Relaxed structures from a DFT study of P on Te's site in free-standing monolayer 2H-WTe2

They can include metastable forms and reference structures, such as a clean host or a free molecule. Learned potentials proposed many of the starting structures, and made any amorphous part.

A slab (PTe71W36, charge +1, net moment 2 μB), relaxed in HSE06:
108
Lattice="21.1208 0 0 -10.5604 18.2912 0 0 0 20" pbc="T T F"
Te 0 2.031 8.122
Te 3.532 2.026 8.235
Te 17.589 2.026 8.235
Te -1.762 5.099 8.232
Te 1.762 5.099 8.232
Te -8.784 17.266 8.234
Te 8.784 17.266 8.233
Te 7.046 2.032 8.27
Te 10.561 2.032 8.279
Te 14.074 2.032 8.269
Te 5.281 5.08 8.266
Te 8.8 5.082 8.28
Te 12.321 5.082 8.281
Te 15.84 5.08 8.267
Te -3.521 8.136 8.27
Te 0 8.144 8.255
Te 3.521 8.136 8.269
Te 7.042 8.131 8.28
Te 10.561 8.128 8.282
Te 14.079 8.13 8.279
Te -5.281 11.176 8.278
Te -1.762 11.183 8.274
Te 1.762 11.184 8.274
Te 5.281 11.176 8.277
Te 8.799 11.177 8.279
Te 12.322 11.178 8.28
Te -7.037 14.223 8.27
Te -3.516 14.225 8.275
Te 0 14.225 8.275
Te 3.515 14.224 8.274
Te 7.037 14.223 8.27
Te 10.561 14.223 8.263
Te -5.267 17.266 8.255
Te -1.758 17.275 8.275
Te 1.758 17.275 8.276
Te 5.267 17.266 8.254
W -0.001 0.038 9.999
W 3.528 -0.001 10.039
W 17.593 -0.001 10.038
W -1.718 3.03 10
W 1.719 3.031 10
W 0 6.098 10.037
W 7.034 0 10.067
W 10.56 -0.002 10.075
W 14.088 0.001 10.066
W 5.271 3.041 10.056
W 8.8 3.048 10.076
W 12.321 3.048 10.075
W 15.849 3.04 10.056
W -3.513 6.094 10.056
W 3.515 6.094 10.055
W 7.033 6.096 10.073
W 10.56 6.094 10.079
W 14.089 6.096 10.074
W -5.278 9.141 10.075
W -1.755 9.146 10.066
W 1.755 9.147 10.066
W 5.278 9.141 10.075
W 8.803 9.147 10.079
W 12.318 9.147 10.079
W -7.037 12.198 10.075
W -3.523 12.195 10.075
W 0 12.193 10.073
W 3.524 12.195 10.074
W 7.037 12.198 10.074
W 10.56 12.198 10.073
W -5.281 15.244 10.066
W -1.756 15.243 10.074
W 1.757 15.243 10.074
W 5.279 15.244 10.066
W -8.804 15.252 10.055
W 8.805 15.252 10.055
P 0.001 2.027 11.308
Te 3.47 2.03 11.828
Te 17.65 2.03 11.826
Te -1.735 5.044 11.828
Te 1.736 5.045 11.828
Te -8.82 17.316 11.826
Te 8.819 17.316 11.826
Te 7.026 2.032 11.864
Te 10.561 2.031 11.873
Te 14.095 2.032 11.865
Te 5.264 5.07 11.86
Te 8.794 5.08 11.874
Te 12.327 5.08 11.873
Te 15.858 5.07 11.859
Te -3.51 8.119 11.864
Te 0 8.114 11.857
Te 3.51 8.118 11.863
Te 7.037 8.127 11.873
Te 10.561 8.128 11.878
Te 14.084 8.127 11.874
Te -5.28 11.176 11.873
Te -1.761 11.175 11.869
Te 1.761 11.175 11.869
Te 5.28 11.176 11.873
Te 8.8 11.184 11.873
Te 12.32 11.184 11.873
Te -7.048 14.24 11.864
Te -3.523 14.23 11.869
Te 0 14.225 11.873
Te 3.522 14.23 11.869
Te 7.048 14.241 11.862
Te 10.56 14.243 11.861
Te -5.292 17.28 11.86
Te -1.766 17.278 11.869
Te 1.766 17.278 11.868
Te 5.292 17.28 11.859

A slab (PTe71W36, charge +1), relaxed in HSE06:
108
Lattice="21.1208 0 0 -10.5604 18.2912 0 0 0 20" pbc="T T F"
Te 3.567 2.028 8.12
Te 17.555 2.027 8.122
Te -1.778 5.123 8.121
Te 1.779 5.124 8.12
Te -8.773 17.239 8.121
Te 8.774 17.238 8.122
Te 7.062 2.033 8.186
Te 14.061 2.032 8.187
Te 8.806 5.084 8.201
Te 12.318 5.083 8.202
Te -3.529 8.147 8.186
Te 3.532 8.148 8.186
Te 7.046 8.133 8.201
Te 14.077 8.132 8.201
Te -1.759 11.185 8.194
Te 1.762 11.185 8.195
Te 8.801 11.174 8.202
Te 12.321 11.174 8.201
Te -7.03 14.21 8.186
Te -3.514 14.224 8.194
Te 3.516 14.224 8.196
Te 7.031 14.21 8.187
Te -1.753 17.273 8.195
Te 1.756 17.272 8.196
Te 0 2.032 8.252
Te 10.562 2.034 8.328
Te 5.284 5.083 8.33
Te 15.839 5.082 8.331
Te 0.001 8.137 8.323
Te 10.562 8.13 8.328
Te -5.28 11.178 8.326
Te 5.282 11.179 8.328
Te 0.001 14.227 8.322
Te 10.561 14.224 8.331
Te -5.273 17.272 8.323
Te 5.275 17.272 8.325
W 3.392 0.075 9.989
W 7.136 0.06 10.028
W 13.986 0.06 10.03
W 17.731 0.075 9.991
W 5.277 2.919 10.015
W 15.846 2.918 10.017
W 1.934 3.149 9.951
W 8.714 3.099 10.039
W 12.409 3.099 10.04
W 19.189 3.149 9.952
W 0.001 5.949 9.989
W 10.562 6.001 10.043
W 13.991 6.15 10.038
W -3.404 6.159 10.016
W 3.406 6.159 10.015
W 7.132 6.15 10.037
W 5.281 9.045 10.039
W 15.842 9.045 10.038
W -1.858 9.199 10.028
W 1.86 9.199 10.028
W 8.718 9.194 10.043
W 12.405 9.194 10.043
W 0.001 12.097 10.035
W 10.561 12.09 10.038
W -3.434 12.244 10.037
W 3.435 12.244 10.038
W 7.129 12.246 10.04
W 13.994 12.245 10.038
W -5.283 15.131 10.028
W 5.284 15.131 10.03
W -8.689 15.313 10.016
W -1.844 15.292 10.035
W 1.845 15.292 10.037
W 8.691 15.313 10.017
W 10.561 18.093 9.952
W 0.001 18.192 10.038
P 0.002 2.033 10.784
Te 5.267 5.073 11.719
Te 15.856 5.074 11.72
Te 0.001 8.102 11.709
Te 10.562 14.243 11.72
Te -5.303 17.289 11.709
Te 5.305 17.289 11.711
Te 3.494 2.029 11.846
Te 10.561 2.033 11.751
Te 17.629 2.029 11.847
Te -1.741 5.06 11.846
Te 1.744 5.06 11.846
Te 10.562 8.13 11.759
Te -5.279 11.179 11.75
Te 5.281 11.178 11.752
Te 0 14.227 11.75
Te -8.809 17.302 11.847
Te 8.812 17.302 11.848
Te 7.035 2.032 11.872
Te 14.087 2.032 11.875
Te 8.799 5.081 11.879
Te 12.323 5.081 11.88
Te -3.515 8.126 11.872
Te 3.517 8.125 11.873
Te 7.04 8.128 11.879
Te 14.083 8.129 11.879
Te -1.758 11.175 11.873
Te 1.759 11.175 11.874
Te 8.802 11.18 11.88
Te 12.321 11.18 11.879
Te -7.041 14.232 11.872
Te -3.521 14.23 11.873
Te 3.522 14.229 11.875
Te 7.043 14.232 11.875
Te -1.763 17.275 11.874
Te 1.764 17.275 11.875

A slab (PTe71W36, net moment 1 μB), relaxed in HSE06:
108
Lattice="21.1208 0 0 -10.5604 18.2912 0 0 0 20" pbc="T T F"
Te 0 2.032 8.124
Te 3.535 2.024 8.234
Te 17.586 2.024 8.234
Te -1.761 5.098 8.234
Te 1.761 5.098 8.234
Te -8.786 17.266 8.234
Te 8.786 17.266 8.234
Te 7.046 2.031 8.272
Te 10.561 2.033 8.278
Te 14.075 2.031 8.272
Te 5.281 5.081 8.266
Te 8.801 5.081 8.282
Te 12.32 5.081 8.282
Te 15.84 5.081 8.266
Te -3.521 8.135 8.272
Te 0 8.145 8.255
Te 3.522 8.135 8.272
Te 7.041 8.13 8.282
Te 10.561 8.129 8.282
Te 14.08 8.13 8.282
Te -5.281 11.178 8.278
Te -1.761 11.182 8.277
Te 1.761 11.182 8.277
Te 5.281 11.177 8.278
Te 8.801 11.177 8.282
Te 12.321 11.177 8.282
Te -7.036 14.222 8.272
Te -3.517 14.224 8.277
Te 0 14.226 8.275
Te 3.517 14.224 8.277
Te 7.037 14.222 8.272
Te 10.561 14.226 8.266
Te -5.267 17.267 8.255
Te -1.756 17.274 8.277
Te 1.756 17.274 8.277
Te 5.267 17.267 8.255
W 0 0.041 9.999
W -1.724 3.028 9.999
W 1.724 3.028 9.999
W 0 6.103 10.037
W -7.035 18.288 10.037
W 7.036 18.288 10.037
W 10.561 0.003 10.074
W 5.272 3.045 10.055
W 8.8 3.046 10.075
W 12.322 3.046 10.075
W 15.849 3.045 10.055
W -3.513 6.091 10.055
W 3.513 6.091 10.055
W 7.034 6.093 10.073
W 10.561 6.098 10.079
W 14.087 6.093 10.073
W -5.277 9.146 10.075
W -1.755 9.143 10.066
W 1.756 9.143 10.066
W 5.278 9.146 10.075
W 8.802 9.145 10.079
W 12.32 9.145 10.079
W -7.038 12.196 10.075
W -3.522 12.193 10.074
W 0 12.197 10.073
W 3.523 12.193 10.074
W 7.039 12.196 10.075
W 10.561 12.202 10.073
W -5.28 15.247 10.066
W -1.758 15.241 10.073
W 1.758 15.241 10.073
W 5.28 15.247 10.066
W -8.801 15.252 10.055
W 8.802 15.252 10.055
W -3.524 18.289 10.066
W 3.524 18.289 10.066
P 0 2.032 11.304
Te 3.474 2.029 11.824
Te 17.647 2.029 11.824
Te -1.734 5.043 11.824
Te 1.734 5.043 11.824
Te -8.82 17.316 11.824
Te 8.821 17.316 11.824
Te 7.026 2.031 11.861
Te 10.561 2.032 11.872
Te 14.096 2.031 11.861
Te 5.264 5.071 11.859
Te 8.795 5.079 11.87
Te 12.326 5.079 11.87
Te 15.857 5.071 11.859
Te -3.511 8.117 11.861
Te 0 8.116 11.857
Te 3.512 8.117 11.861
Te 7.036 8.126 11.87
Te 10.561 8.129 11.876
Te 14.085 8.126 11.87
Te -5.28 11.178 11.872
Te -1.759 11.173 11.866
Te 1.76 11.173 11.866
Te 5.281 11.178 11.873
Te 8.802 11.184 11.87
Te 12.32 11.184 11.87
Te -7.046 14.24 11.86
Te -3.523 14.229 11.866
Te 0 14.226 11.872
Te 3.524 14.229 11.866
Te 7.047 14.24 11.861
Te 10.561 14.245 11.859
Te -5.292 17.282 11.857
Te -1.764 17.277 11.866
Te 1.765 17.277 11.866
Te 5.292 17.282 11.857

A slab (PTe71W36, net moment 1 μB), relaxed in HSE06:
108
Lattice="21.1208 0 0 -10.5604 18.2912 0 0 0 20" pbc="T T F"
Te 0 2.032 8.126
Te 3.535 2.025 8.233
Te 17.586 2.025 8.233
Te -1.761 5.098 8.233
Te 1.761 5.098 8.233
Te -8.786 17.266 8.233
Te 8.786 17.266 8.233
Te 7.046 2.031 8.27
Te 10.56 2.033 8.279
Te 14.075 2.031 8.27
Te 5.281 5.081 8.267
Te 8.801 5.081 8.28
Te 12.32 5.081 8.28
Te 15.84 5.081 8.267
Te -3.522 8.135 8.27
Te 0 8.145 8.257
Te 3.522 8.135 8.27
Te 7.041 8.13 8.28
Te 10.56 8.13 8.284
Te 14.08 8.13 8.28
Te -5.281 11.178 8.279
Te -1.761 11.182 8.275
Te 1.761 11.182 8.275
Te 5.281 11.178 8.279
Te 8.8 11.177 8.28
Te 12.321 11.177 8.28
Te -7.036 14.222 8.27
Te -3.517 14.224 8.275
Te 0 14.226 8.277
Te 3.517 14.224 8.275
Te 7.037 14.222 8.27
Te 10.56 14.226 8.267
Te -5.267 17.268 8.256
Te -1.756 17.274 8.275
Te 1.756 17.274 8.275
Te 5.267 17.268 8.257
W 0 0.038 9.999
W -1.727 3.029 9.999
W 1.727 3.029 9.999
W 0 6.101 10.036
W -7.037 18.289 10.037
W 7.037 18.289 10.036
W 7.038 -0.001 10.065
W 10.561 0 10.073
W 14.083 -0.001 10.065
W 5.272 3.043 10.055
W 8.797 3.047 10.074
W 12.323 3.047 10.074
W 15.849 3.043 10.055
W -3.511 6.092 10.055
W 3.511 6.092 10.055
W 7.036 6.094 10.072
W 10.56 6.096 10.078
W 14.085 6.094 10.072
W -5.278 9.144 10.074
W -1.758 9.145 10.065
W 1.758 9.145 10.065
W 5.278 9.144 10.074
W 8.8 9.146 10.078
W 12.321 9.146 10.078
W -7.041 12.197 10.074
W -3.52 12.194 10.074
W 0 12.194 10.072
W 3.52 12.194 10.073
W 7.041 12.197 10.074
W 10.56 12.2 10.072
W -5.28 15.245 10.065
W -1.76 15.243 10.072
W 1.76 15.243 10.072
W 5.28 15.245 10.065
W -8.8 15.253 10.055
W 8.8 15.253 10.055
P 0 2.032 11.3
Te 3.474 2.029 11.825
Te 17.646 2.029 11.825
Te -1.734 5.043 11.825
Te 1.734 5.043 11.825
Te -8.82 17.316 11.825
Te 8.82 17.316 11.825
Te 7.025 2.031 11.861
Te 10.56 2.032 11.87
Te 14.095 2.031 11.861
Te 5.264 5.072 11.856
Te 8.795 5.079 11.871
Te 12.326 5.079 11.871
Te 15.857 5.072 11.857
Te -3.512 8.117 11.861
Te 0 8.116 11.855
Te 3.512 8.117 11.861
Te 7.036 8.126 11.871
Te 10.56 8.13 11.874
Te 14.085 8.126 11.871
Te -5.28 11.178 11.87
Te -1.759 11.173 11.867
Te 1.759 11.173 11.867
Te 5.28 11.178 11.87
Te 8.801 11.184 11.871
Te 12.32 11.184 11.871
Te -7.046 14.24 11.861
Te -3.524 14.229 11.867
Te 0 14.226 11.869
Te 3.524 14.229 11.867
Te 7.047 14.24 11.861
Te 10.561 14.245 11.856
Te -5.292 17.282 11.855
Te -1.764 17.277 11.867
Te 1.764 17.277 11.867
Te 5.292 17.282 11.855

A slab (PTe71W36, charge -1), relaxed in HSE06:
108
Lattice="21.1208 0 0 -10.5604 18.2912 0 0 0 20" pbc="T T F"
Te 0 2.033 8.092
Te 3.521 2.03 8.264
Te 7.041 2.029 8.302
Te 10.561 2.032 8.312
Te 14.08 2.029 8.302
Te 17.6 2.03 8.265
Te -1.759 5.082 8.264
Te 1.758 5.082 8.265
Te 5.283 5.083 8.286
Te 8.801 5.08 8.316
Te 12.32 5.08 8.316
Te 15.837 5.083 8.287
Te -3.518 8.132 8.303
Te 0 8.142 8.278
Te 3.518 8.132 8.302
Te 7.04 8.131 8.316
Te 10.561 8.13 8.318
Te 14.081 8.131 8.316
Te -5.28 11.178 8.312
Te -1.76 11.181 8.311
Te 1.76 11.181 8.311
Te 5.28 11.178 8.311
Te 8.799 11.178 8.315
Te 12.322 11.178 8.316
Te -7.037 14.227 8.302
Te -3.517 14.225 8.311
Te 0 14.226 8.31
Te 3.517 14.225 8.31
Te 7.037 14.228 8.302
Te 10.561 14.223 8.286
Te -8.798 17.276 8.265
Te -5.269 17.269 8.277
Te -1.757 17.273 8.31
Te 1.757 17.273 8.311
Te 5.269 17.269 8.278
Te 8.798 17.276 8.264
W 0 0.115 10.01
W -1.661 2.992 10.01
W 1.661 2.991 10.01
W 10.56 0.002 10.107
W 8.797 3.044 10.105
W 12.324 3.043 10.106
W 5.268 3.056 10.077
W 15.852 3.056 10.078
W 0 6.104 10.055
W 3.52 6.083 10.078
W 7.031 6.091 10.102
W 10.56 6.097 10.112
W 14.09 6.092 10.103
W 17.601 6.083 10.078
W -5.274 9.146 10.106
W -1.75 9.14 10.095
W 1.75 9.14 10.094
W 5.274 9.146 10.105
W 8.801 9.146 10.112
W 12.321 9.146 10.112
W -7.037 12.2 10.105
W -3.521 12.193 10.107
W 0 12.197 10.107
W 3.522 12.193 10.107
W 7.037 12.2 10.105
W 10.56 12.206 10.102
W -1.757 15.241 10.106
W 1.758 15.241 10.107
W 8.813 15.25 10.077
W 12.309 15.249 10.077
W -5.28 15.254 10.094
W 5.28 15.254 10.094
W -7.033 18.288 10.055
W -3.53 18.285 10.094
W 3.53 18.285 10.094
W 7.034 18.287 10.055
P 0 2.033 11.515
Te 3.44 2.04 11.832
Te 17.681 2.04 11.832
Te -1.727 5.007 11.833
Te 1.727 5.007 11.832
Te -8.847 17.341 11.831
Te 8.848 17.341 11.832
Te 7.012 2.031 11.885
Te 10.56 2.033 11.902
Te 14.109 2.031 11.886
Te 5.258 5.068 11.887
Te 8.792 5.077 11.9
Te 12.329 5.077 11.899
Te 15.863 5.068 11.887
Te -3.505 8.105 11.885
Te 0 8.1 11.885
Te 3.505 8.105 11.885
Te 7.032 8.124 11.899
Te 10.56 8.13 11.908
Te 14.088 8.124 11.9
Te -5.28 11.178 11.902
Te -1.759 11.168 11.896
Te 1.759 11.168 11.896
Te 5.28 11.178 11.902
Te 8.801 11.188 11.899
Te 12.32 11.188 11.899
Te -3.528 14.232 11.896
Te 0 14.226 11.905
Te 3.528 14.232 11.896
Te -7.054 14.252 11.885
Te 7.054 14.252 11.885
Te 10.561 14.253 11.887
Te -5.306 17.29 11.885
Te -1.769 17.279 11.896
Te 1.769 17.279 11.896
Te 5.306 17.29 11.885

A slab (PTe71W36, charge +1), relaxed in rev-vdW-DF2:
108
Lattice="21.2486 0 0 -10.6243 18.4018 0 0 0 20" pbc="T T F"
Te 3.585 2.038 8.112
Te 17.663 2.038 8.112
Te -1.787 5.152 8.112
Te 1.786 5.152 8.113
Te -8.826 17.345 8.113
Te 8.826 17.344 8.113
Te 0 2.044 8.205
Te 7.102 2.046 8.178
Te 14.147 2.046 8.178
Te 8.857 5.114 8.194
Te 12.39 5.114 8.194
Te -3.552 8.194 8.178
Te 3.552 8.194 8.179
Te 7.087 8.181 8.195
Te 14.161 8.181 8.194
Te 8.853 11.241 8.195
Te 12.395 11.241 8.195
Te -1.771 11.251 8.188
Te 1.771 11.251 8.188
Te -7.074 14.296 8.178
Te -3.536 14.309 8.188
Te 3.537 14.309 8.188
Te 7.075 14.295 8.179
Te -1.765 17.377 8.188
Te 1.766 17.377 8.188
Te 10.624 2.046 8.283
Te 5.314 5.113 8.286
Te 15.933 5.113 8.285
Te 0 8.187 8.278
Te 10.624 8.179 8.285
Te -5.313 11.245 8.283
Te 5.313 11.245 8.283
Te 0 14.312 8.278
Te 10.624 14.31 8.286
Te -5.304 17.375 8.278
Te 5.304 17.375 8.278
W 7.151 0.045 10.028
W 14.098 0.045 10.028
W 3.443 0.057 9.991
W 17.806 0.057 9.99
W 5.306 2.966 10.016
W 15.942 2.968 10.016
W 8.792 3.102 10.039
W 12.456 3.102 10.039
W 1.92 3.153 9.954
W 19.328 3.153 9.954
W -0.001 6.019 9.991
W 10.624 6.068 10.044
W -3.452 6.178 10.016
W 3.451 6.178 10.016
W 7.147 6.171 10.038
W 14.101 6.171 10.037
W 5.312 9.13 10.039
W 15.937 9.13 10.039
W -1.844 9.237 10.028
W 1.843 9.237 10.029
W 8.796 9.234 10.044
W 12.452 9.234 10.044
W 0 12.201 10.036
W 10.624 12.194 10.038
W -3.482 12.302 10.038
W 3.482 12.302 10.038
W 7.144 12.303 10.04
W 14.105 12.303 10.039
W -5.317 15.253 10.028
W 5.317 15.254 10.029
W -8.77 15.39 10.016
W -1.829 15.368 10.036
W 1.829 15.369 10.036
W 8.77 15.39 10.016
W 10.624 18.229 9.953
W 0 18.334 10.038
P 0 2.045 10.83
Te 10.624 2.045 11.796
Te 5.297 5.103 11.764
Te 15.951 5.104 11.764
Te 0 8.154 11.756
Te 10.624 8.179 11.804
Te -5.312 11.245 11.796
Te 5.312 11.245 11.796
Te 0 14.312 11.795
Te 10.625 14.33 11.764
Te -5.332 17.391 11.756
Te 5.333 17.392 11.756
Te 3.515 2.038 11.856
Te 7.077 2.045 11.881
Te 14.172 2.045 11.881
Te 17.733 2.038 11.856
Te -1.752 5.092 11.856
Te 1.751 5.091 11.856
Te 8.851 5.111 11.887
Te 12.397 5.111 11.887
Te -3.538 8.173 11.881
Te 3.538 8.173 11.881
Te 7.081 8.177 11.888
Te 14.167 8.177 11.887
Te -1.769 11.242 11.881
Te 1.769 11.242 11.881
Te 8.854 11.248 11.888
Te 12.395 11.248 11.887
Te -7.085 14.318 11.881
Te -3.543 14.316 11.881
Te 3.544 14.316 11.881
Te 7.086 14.318 11.881
Te -8.861 17.406 11.856
Te -1.774 17.38 11.881
Te 1.775 17.38 11.881
Te 8.861 17.406 11.856

A slab (PTe71W36, net moment 1 μB), relaxed in rev-vdW-DF2:
108
Lattice="21.2486 0 0 -10.6243 18.4018 0 0 0 20" pbc="T T F"
Te 0 2.045 8.1
Te 3.552 2.039 8.224
Te 17.696 2.038 8.226
Te -1.77 5.126 8.226
Te 1.771 5.126 8.226
Te 0.001 8.193 8.242
Te -8.844 17.371 8.225
Te -5.303 17.373 8.243
Te 5.301 17.372 8.242
Te 8.84 17.371 8.225
Te 7.087 2.043 8.258
Te 10.625 2.046 8.265
Te 14.163 2.043 8.258
Te 5.312 5.112 8.253
Te 8.855 5.111 8.268
Te 12.397 5.111 8.269
Te 15.939 5.112 8.253
Te -3.541 8.185 8.257
Te 3.542 8.184 8.258
Te 7.083 8.178 8.268
Te 10.625 8.178 8.269
Te 14.167 8.178 8.268
Te -5.314 11.245 8.265
Te 1.771 11.25 8.262
Te 5.313 11.244 8.265
Te 8.853 11.244 8.267
Te 12.394 11.244 8.268
Te -1.772 11.25 8.262
Te -7.08 14.308 8.255
Te -3.54 14.311 8.262
Te -0.001 14.314 8.261
Te 3.538 14.31 8.261
Te 7.077 14.308 8.258
Te 10.623 14.311 8.253
Te -1.768 17.38 8.261
Te 1.768 17.379 8.263
W 3.544 -0.001 10.043
W -0.002 0.052 10.009
W -1.725 3.04 10.01
W 1.726 3.041 10.01
W 0.001 6.142 10.045
W 7.076 18.399 10.045
W 10.624 0.002 10.079
W 5.304 3.065 10.062
W 8.851 3.065 10.08
W 12.4 3.063 10.08
W 15.944 3.065 10.063
W -3.535 6.132 10.063
W 3.536 6.13 10.062
W 7.077 6.129 10.079
W 10.625 6.133 10.084
W 14.175 6.13 10.079
W -5.308 9.2 10.08
W -1.766 9.2 10.071
W 1.767 9.199 10.071
W 5.309 9.2 10.08
W 8.855 9.201 10.084
W 12.397 9.199 10.084
W -7.083 12.272 10.08
W -3.543 12.268 10.079
W 0 12.271 10.078
W 3.543 12.268 10.079
W 7.082 12.269 10.08
W 10.623 12.274 10.078
W -8.853 15.339 10.061
W -5.315 15.338 10.07
W -1.77 15.336 10.077
W 1.769 15.334 10.078
W 5.311 15.338 10.071
W 8.852 15.341 10.062
W -3.546 18.399 10.071
W 3.547 18.4 10.071
P 0 2.046 11.34
Te -1.744 5.074 11.85
Te -8.877 17.42 11.848
Te 8.874 17.42 11.849
Te 3.494 2.043 11.851
Te 7.068 2.042 11.886
Te 10.625 2.045 11.895
Te 14.182 2.042 11.888
Te 17.754 2.042 11.851
Te 1.746 5.073 11.85
Te 5.296 5.102 11.885
Te 8.849 5.109 11.895
Te 12.402 5.109 11.895
Te 15.955 5.103 11.885
Te -3.531 8.169 11.888
Te 0.001 8.167 11.884
Te 3.532 8.168 11.887
Te 7.079 8.174 11.895
Te 10.625 8.178 11.9
Te 14.172 8.175 11.895
Te -5.313 11.247 11.894
Te -1.77 11.243 11.891
Te 1.769 11.242 11.891
Te 5.312 11.245 11.895
Te 8.854 11.25 11.896
Te 12.394 11.25 11.894
Te -7.089 14.325 11.888
Te -3.546 14.317 11.89
Te -0.001 14.314 11.894
Te 3.544 14.315 11.892
Te 7.087 14.324 11.887
Te 10.623 14.329 11.884
Te -5.326 17.387 11.881
Te -1.776 17.383 11.89
Te 1.775 17.381 11.89
Te 5.324 17.385 11.883

A slab (PTe71W36, charge -1), relaxed in rev-vdW-DF2:
108
Lattice="21.2486 0 0 -10.6243 18.4018 0 0 0 20" pbc="T T F"
Te 0 2.044 8.067
Te 3.541 2.042 8.252
Te 7.083 2.041 8.286
Te 10.624 2.044 8.289
Te 14.165 2.041 8.287
Te 17.707 2.042 8.252
Te -1.77 5.11 8.252
Te 1.768 5.111 8.251
Te 5.314 5.112 8.265
Te 8.853 5.11 8.3
Te 12.395 5.11 8.3
Te 15.934 5.112 8.265
Te -3.539 8.18 8.286
Te 0 8.187 8.256
Te 3.539 8.179 8.286
Te 7.082 8.179 8.3
Te 10.624 8.179 8.294
Te 14.167 8.179 8.3
Te -5.311 11.245 8.288
Te -1.77 11.247 8.294
Te 1.771 11.247 8.294
Te 5.312 11.245 8.289
Te 8.852 11.247 8.3
Te 12.397 11.247 8.3
Te -7.079 14.314 8.286
Te -3.538 14.31 8.294
Te 0.001 14.311 8.286
Te 3.54 14.31 8.295
Te 7.08 14.314 8.287
Te 10.625 14.311 8.265
Te -8.852 17.381 8.252
Te -5.302 17.374 8.256
Te -1.768 17.377 8.294
Te 1.769 17.377 8.295
Te 5.303 17.373 8.257
Te 8.853 17.381 8.252
W 0 0.122 10.015
W -1.665 3.004 10.015
W 1.664 3.005 10.015
W 10.625 0.006 10.108
W 5.3 3.078 10.08
W 8.855 3.058 10.107
W 12.393 3.058 10.107
W 15.947 3.078 10.081
W 0 6.144 10.059
W 3.545 6.117 10.08
W 7.068 6.125 10.103
W 10.624 6.14 10.113
W 14.18 6.126 10.104
W 17.703 6.118 10.08
W -5.305 9.206 10.107
W -1.756 9.191 10.096
W 1.756 9.19 10.096
W 5.305 9.206 10.107
W 8.858 9.198 10.113
W 12.39 9.198 10.113
W -7.074 12.271 10.107
W -3.546 12.263 10.107
W 0 12.275 10.107
W 3.548 12.264 10.108
W 7.075 12.271 10.107
W 10.624 12.285 10.104
W -1.763 15.33 10.107
W 1.764 15.33 10.107
W 8.87 15.339 10.081
W 12.38 15.339 10.081
W -5.311 15.352 10.096
W 5.312 15.352 10.097
W -7.072 18.396 10.059
W -3.556 18.393 10.096
W 3.557 18.393 10.096
W 7.073 18.395 10.06
P 0 2.045 11.532
Te 7.055 2.043 11.904
Te 10.624 2.044 11.927
Te 14.193 2.043 11.905
Te 3.461 2.053 11.853
Te 17.787 2.053 11.854
Te -1.739 5.037 11.853
Te 1.738 5.037 11.853
Te 5.29 5.099 11.913
Te 8.845 5.107 11.917
Te 12.403 5.107 11.917
Te 15.958 5.098 11.913
Te 0 8.148 11.911
Te -3.527 8.155 11.904
Te 3.527 8.154 11.904
Te 7.075 8.173 11.917
Te 10.624 8.179 11.933
Te 14.174 8.174 11.918
Te -5.311 11.245 11.927
Te -1.769 11.235 11.914
Te 1.77 11.235 11.914
Te 5.312 11.245 11.928
Te 8.854 11.255 11.918
Te 12.395 11.255 11.917
Te -7.095 14.337 11.905
Te -3.548 14.317 11.914
Te 0 14.311 11.929
Te 3.549 14.317 11.914
Te 7.096 14.337 11.905
Te 10.625 14.338 11.913
Te -8.901 17.445 11.853
Te -5.337 17.394 11.911
Te -1.779 17.382 11.914
Te 1.78 17.382 11.914
Te 5.338 17.394 11.912
Te 8.902 17.444 11.854
